Relaxed surfaces of Cs2Zr27N18Bi18 (C2/m)

Miller indices refer to the conventional cell with roughly a = 17.2 Å, b = 10.0 Å, c = 17.5 Å, beta = 102.6°. A slab's termination, or an adsorbate's site, needn't be the most stable one. Unless it was free, the lattice is the bulk crystal's, which may come from another functional.

A (401) slab (54 Bi, 6 Cs, 54 N and 81 Zr atoms), relaxed in r2SCAN with the first 71 atoms held:
195
Lattice="9.9531 0 0 -4.9766 37.8552 0 0 0 28.0138" pbc="T T F"
Zr -1.656 18.993 12.038
Zr 1.656 18.993 12.038
Zr 4.977 18.989 12.038
Zr -1.656 32.24 12.083
Zr 1.656 32.24 12.083
Zr 4.977 32.244 12.083
Bi -3.307 29.583 12.28
Bi 0 29.556 12.296
Bi 3.307 29.583 12.28
N -3.317 33.808 12.401
N 0 33.808 12.401
N 3.317 33.808 12.401
Zr -1.659 35.389 12.708
Zr 1.659 35.389 12.708
Zr 4.977 35.389 12.709
N -3.318 36.97 13.019
N 0 36.97 13.017
N 3.318 36.97 13.019
Bi 1.667 3.34 13.137
Bi 4.977 3.331 13.123
Bi 8.286 3.34 13.137
Zr 0 0.68 13.334
Zr 3.317 0.68 13.331
Zr 6.636 0.68 13.331
Cs 4.977 7.303 13.36
Zr 0 13.927 13.384
Zr 3.315 13.928 13.381
Zr 6.638 13.928 13.381
Bi 1.656 11.247 13.598
Bi 8.297 11.247 13.598
Bi 4.977 11.278 13.592
N -1.658 15.496 13.698
N 1.658 15.496 13.698
N 4.977 15.496 13.698
Zr 0 17.078 14.007
Zr 3.317 17.078 14.007
Zr 6.636 17.078 14.007
N -1.658 18.66 14.315
N 1.658 18.66 14.315
N 4.977 18.66 14.316
Bi -1.656 22.908 14.416
Bi 1.656 22.908 14.416
Bi 4.977 22.878 14.422
Zr 0 20.229 14.63
Zr 3.315 20.227 14.633
Zr 6.638 20.227 14.633
Cs 4.977 26.853 14.654
Zr -3.317 33.476 14.683
Zr 0 33.476 14.68
Zr 3.317 33.476 14.683
Bi -1.667 30.816 14.877
Bi 1.667 30.816 14.877
Bi 4.977 30.825 14.891
N -1.658 35.041 14.995
N 1.658 35.041 14.995
N 4.977 35.041 14.996
Zr -3.318 36.622 15.305
Zr 0 36.622 15.305
Zr 3.318 36.622 15.305
N 0 0.348 15.613
N 3.317 0.348 15.613
N 6.636 0.348 15.613
Bi 0 4.599 15.718
Bi 3.307 4.573 15.734
Bi 6.646 4.573 15.734
Zr 1.656 1.915 15.93
Zr 4.977 1.911 15.931
Zr 8.297 1.915 15.93
Zr -1.656 15.163 15.976
Zr 1.656 15.163 15.976
Zr 4.977 15.167 15.976
Bi 1.713 10.65 5.755
Bi 8.24 10.65 5.755
Bi 4.977 10.448 5.873
Cs 0 7.459 7.425
Zr 0 11.853 8.015
Bi -1.626 29.129 8.022
Bi 1.626 29.129 8.022
Zr 3.316 11.786 8.092
Zr 6.637 11.786 8.092
N -1.659 13.183 8.582
N 1.659 13.183 8.582
N 4.977 13.167 8.574
Bi 4.977 28.788 8.658
Bi 4.977 20.149 8.844
Bi -1.657 20.175 8.879
Bi 1.657 20.175 8.879
Zr 0 14.68 9.045
Zr 3.32 14.663 9.039
Zr 6.633 14.663 9.039
Cs 4.977 24.391 9.026
N -1.662 16.223 9.208
N 1.662 16.223 9.208
N 4.977 16.22 9.204
Zr 0 17.714 9.526
Zr 3.314 17.703 9.519
Zr 6.639 17.703 9.519
Zr -3.311 31.178 9.595
Zr 0 31.189 9.576
Zr 3.311 31.178 9.595
N -1.656 32.64 9.816
N 1.656 32.64 9.816
N 4.977 32.62 9.782
Bi 0 1.857 10.241
Bi 3.317 1.851 10.226
Bi 6.636 1.851 10.226
Zr -3.318 34.142 10.263
Zr 0 34.146 10.267
Zr 3.318 34.142 10.263
Bi 0 10.048 10.36
Bi 3.313 10.006 10.444
Bi 6.64 10.006 10.444
N -1.661 35.737 10.454
N 1.661 35.737 10.454
N 4.977 35.74 10.453
Zr -3.317 37.219 10.793
Zr 0 37.219 10.794
Zr 3.317 37.219 10.793
Zr -1.656 12.682 10.857
Zr 1.656 12.682 10.857
Zr 4.977 12.682 10.862
N 0 14.261 11.154
N 3.315 14.258 11.152
N 6.638 14.258 11.152
Zr -1.66 15.84 11.5
Zr 1.66 15.84 11.5
Zr 4.977 15.837 11.498
N 0 17.411 11.713
N 3.318 17.413 11.709
N 6.635 17.413 11.709
Bi 0 21.622 11.727
Bi 3.309 21.585 11.696
Bi 6.644 21.585 11.696
Bi 0 12.534 16.287
Bi 3.309 12.57 16.318
Bi 6.644 12.57 16.318
N 0 16.745 16.301
N 3.318 16.743 16.304
N 6.635 16.743 16.304
Zr -1.66 18.316 16.514
Zr 1.66 18.316 16.514
Zr 4.977 18.319 16.516
N 0 19.895 16.86
N 3.315 19.898 16.862
N 6.638 19.898 16.862
Zr -1.656 21.474 17.157
Zr 1.656 21.474 17.157
Zr 4.977 21.474 17.152
Zr -1.659 34.792 17.221
Zr 1.659 34.792 17.221
Zr 4.977 34.792 17.219
Bi 3.313 24.15 17.569
Bi 6.64 24.15 17.569
N -3.315 36.274 17.56
N 0 36.271 17.56
N 3.315 36.274 17.56
Zr 0 0.01 17.747
Bi 0 24.108 17.654
Zr 3.318 0.014 17.751
Zr 6.635 0.014 17.751
Bi -3.317 32.305 17.788
Bi 0 32.299 17.773
Bi 3.317 32.305 17.788
N 1.656 1.516 18.198
N 4.977 1.536 18.232
N 8.297 1.516 18.198
Zr 0 2.966 18.438
Zr 3.311 2.978 18.419
Zr 6.642 2.978 18.419
Zr 0 16.442 18.488
Zr 3.314 16.453 18.495
Zr 6.639 16.453 18.495
N -1.662 17.933 18.805
N 1.662 17.933 18.805
N 4.977 17.935 18.81
Cs 4.977 9.765 18.988
Zr 0 19.476 18.969
Zr 3.32 19.492 18.974
Zr 6.633 19.492 18.974
Bi -1.657 13.981 19.135
Bi 1.657 13.981 19.135
Bi 4.977 14.007 19.17
Bi 4.977 5.368 19.356
N -1.659 20.972 19.431
N 1.659 20.972 19.431
N 4.977 20.988 19.44
Zr 3.316 22.37 19.922
Zr 6.637 22.37 19.922
Bi 1.626 5.027 19.992
Bi 8.327 5.027 19.992
Zr 0 22.303 19.999
Cs 0 26.697 20.589
Bi 4.977 23.708 22.141
Bi -1.713 23.506 22.259
Bi 1.713 23.506 22.259
